Relaxed structures from a DFT study of cyclo[BBB] adsorbed on Mo(110)

They can include metastable forms and reference structures, such as a clean host or a free molecule. Learned potentials proposed many of the starting structures, and made any amorphous part.

A slab (B3Mo64), relaxed in rev-vdW-DF2 with the first 32 atoms held:
67
Lattice="10.9074 0 0 -3.6358 10.2836 0 0 0 22.5" pbc="T T F"
Mo 0 0 6
Mo 2.727 0 6
Mo 5.454 0 6
Mo 8.181 0 6
Mo -0.909 2.571 6
Mo 1.818 2.571 6
Mo 4.545 2.571 6
Mo 7.272 2.571 6
Mo -1.818 5.142 6
Mo 0.909 5.142 6
Mo 3.636 5.142 6
Mo 6.363 5.142 6
Mo -2.727 7.713 6
Mo 0 7.713 6
Mo 2.727 7.713 6
Mo 5.454 7.713 6
Mo 0.909 1.285 8.226
Mo 3.636 1.285 8.226
Mo 6.363 1.285 8.226
Mo 9.089 1.285 8.226
Mo 0 3.856 8.226
Mo 2.727 3.856 8.226
Mo 5.454 3.856 8.226
Mo 8.181 3.856 8.226
Mo -0.909 6.427 8.226
Mo 1.818 6.427 8.226
Mo 4.545 6.427 8.226
Mo 7.272 6.427 8.226
Mo -1.818 8.998 8.226
Mo 0.909 8.998 8.226
Mo 3.636 8.998 8.226
Mo 6.363 8.998 8.226
Mo 7.25 2.543 10.433
Mo 1.828 2.564 10.437
Mo 0.019 7.742 10.433
Mo 2.725 0.005 10.456
Mo 10.9 0.003 10.461
Mo 4.54 2.572 10.456
Mo 9.975 2.561 10.473
Mo -1.818 5.142 10.46
Mo 3.631 5.148 10.461
Mo 6.357 5.146 10.467
Mo 0.91 5.168 10.473
Mo 2.739 7.712 10.469
Mo 5.459 7.709 10.472
Mo 8.175 7.717 10.467
Mo 1.821 10.282 10.467
Mo 4.55 10.273 10.47
Mo 0.939 1.255 12.614
Mo 3.645 1.279 12.6
Mo 6.369 1.285 12.582
Mo 0.148 3.752 12.621
Mo 2.766 3.837 12.614
Mo 8.077 3.825 12.641
Mo 5.419 3.863 12.603
Mo 4.536 6.425 12.614
Mo -0.914 6.537 12.643
Mo -1.836 9.029 12.603
Mo 0.912 8.993 12.582
Mo 3.635 8.999 12.61
Mo 6.362 9.007 12.615
Mo 9.125 1.313 12.662
Mo 1.804 6.385 12.662
Mo 7.269 6.43 12.71
B 8.775 5.363 14.128
B 9.522 3.835 14.238
B -0.442 5.169 14.239

A slab (B3Mo64), relaxed in rev-vdW-DF2 with the first 32 atoms held:
67
Lattice="10.9074 0 0 -3.6358 10.2836 0 0 0 22.5" pbc="T T F"
Mo 0 0 6
Mo 2.727 0 6
Mo 5.454 0 6
Mo 8.181 0 6
Mo -0.909 2.571 6
Mo 1.818 2.571 6
Mo 4.545 2.571 6
Mo 7.272 2.571 6
Mo -1.818 5.142 6
Mo 0.909 5.142 6
Mo 3.636 5.142 6
Mo 6.363 5.142 6
Mo -2.727 7.713 6
Mo 0 7.713 6
Mo 2.727 7.713 6
Mo 5.454 7.713 6
Mo 0.909 1.285 8.226
Mo 3.636 1.285 8.226
Mo 6.363 1.285 8.226
Mo 9.089 1.285 8.226
Mo 0 3.856 8.226
Mo 2.727 3.856 8.226
Mo 5.454 3.856 8.226
Mo 8.181 3.856 8.226
Mo -0.909 6.427 8.226
Mo 1.818 6.427 8.226
Mo 4.545 6.427 8.226
Mo 7.272 6.427 8.226
Mo -1.818 8.998 8.226
Mo 0.909 8.998 8.226
Mo 3.636 8.998 8.226
Mo 6.363 8.998 8.226
Mo 8.2 0.03 10.434
Mo 0.887 5.114 10.434
Mo 6.373 5.135 10.437
Mo 5.448 0.004 10.467
Mo -0.906 2.569 10.467
Mo 1.823 2.561 10.47
Mo 4.538 2.574 10.461
Mo 7.269 2.575 10.456
Mo 3.612 5.132 10.473
Mo 9.084 5.142 10.456
Mo -0.006 7.716 10.467
Mo 2.727 7.713 10.46
Mo 5.455 7.739 10.473
Mo 8.176 7.719 10.461
Mo -3.624 10.282 10.469
Mo -0.903 10.28 10.472
Mo 0.907 1.286 12.61
Mo 3.635 1.293 12.614
Mo 6.344 1.317 12.603
Mo 9.092 1.28 12.582
Mo 5.485 3.826 12.614
Mo 8.189 3.85 12.6
Mo 0.006 3.856 12.582
Mo 4.692 6.323 12.621
Mo -0.945 6.434 12.603
Mo 1.714 6.396 12.641
Mo 7.31 6.408 12.614
Mo -1.826 8.996 12.614
Mo 3.631 9.107 12.642
Mo 2.762 3.884 12.661
Mo 0.906 9 12.71
Mo 6.348 8.956 12.662
B 2.413 7.934 14.13
B 3.16 6.404 14.237
B 4.104 7.741 14.239

A slab (B3Mo64), relaxed in rev-vdW-DF2 with the first 32 atoms held:
67
Lattice="10.9074 0 0 -3.6358 10.2836 0 0 0 22.5" pbc="T T F"
Mo 0 0 6
Mo 2.727 0 6
Mo 5.454 0 6
Mo 8.181 0 6
Mo -0.909 2.571 6
Mo 1.818 2.571 6
Mo 4.545 2.571 6
Mo 7.272 2.571 6
Mo -1.818 5.142 6
Mo 0.909 5.142 6
Mo 3.636 5.142 6
Mo 6.363 5.142 6
Mo -2.727 7.713 6
Mo 0 7.713 6
Mo 2.727 7.713 6
Mo 5.454 7.713 6
Mo 0.909 1.285 8.226
Mo 3.636 1.285 8.226
Mo 6.363 1.285 8.226
Mo 9.089 1.285 8.226
Mo 0 3.856 8.226
Mo 2.727 3.856 8.226
Mo 5.454 3.856 8.226
Mo 8.181 3.856 8.226
Mo -0.909 6.427 8.226
Mo 1.818 6.427 8.226
Mo 4.545 6.427 8.226
Mo 7.272 6.427 8.226
Mo -1.818 8.998 8.226
Mo 0.909 8.998 8.226
Mo 3.636 8.998 8.226
Mo 6.363 8.998 8.226
Mo 5.441 0.009 10.443
Mo -1.806 5.133 10.444
Mo 0.008 0.011 10.453
Mo 2.723 0.001 10.464
Mo 8.19 0.004 10.469
Mo -0.906 2.567 10.464
Mo 1.818 2.571 10.469
Mo 4.542 2.575 10.464
Mo 7.272 2.571 10.452
Mo 0.913 5.141 10.464
Mo 3.628 5.13 10.453
Mo 6.353 5.138 10.468
Mo -2.726 7.723 10.468
Mo 0 7.713 10.452
Mo 2.726 7.702 10.469
Mo 5.454 7.713 10.495
Mo 0.893 1.263 12.597
Mo 3.623 1.295 12.6
Mo 6.346 1.307 12.599
Mo 9.071 1.284 12.605
Mo 0.014 3.847 12.6
Mo 8.197 3.837 12.599
Mo 2.742 3.88 12.597
Mo 5.474 3.858 12.605
Mo -0.885 6.42 12.599
Mo 1.813 6.446 12.605
Mo 7.368 6.36 12.618
Mo -1.812 8.979 12.605
Mo 0.884 9.007 12.6
Mo 3.538 9.067 12.617
Mo 4.558 6.444 12.686
Mo 6.351 8.981 12.686
B 6.207 7.18 14.25
B 4.699 8.249 14.25
B 5.454 7.715 15.51
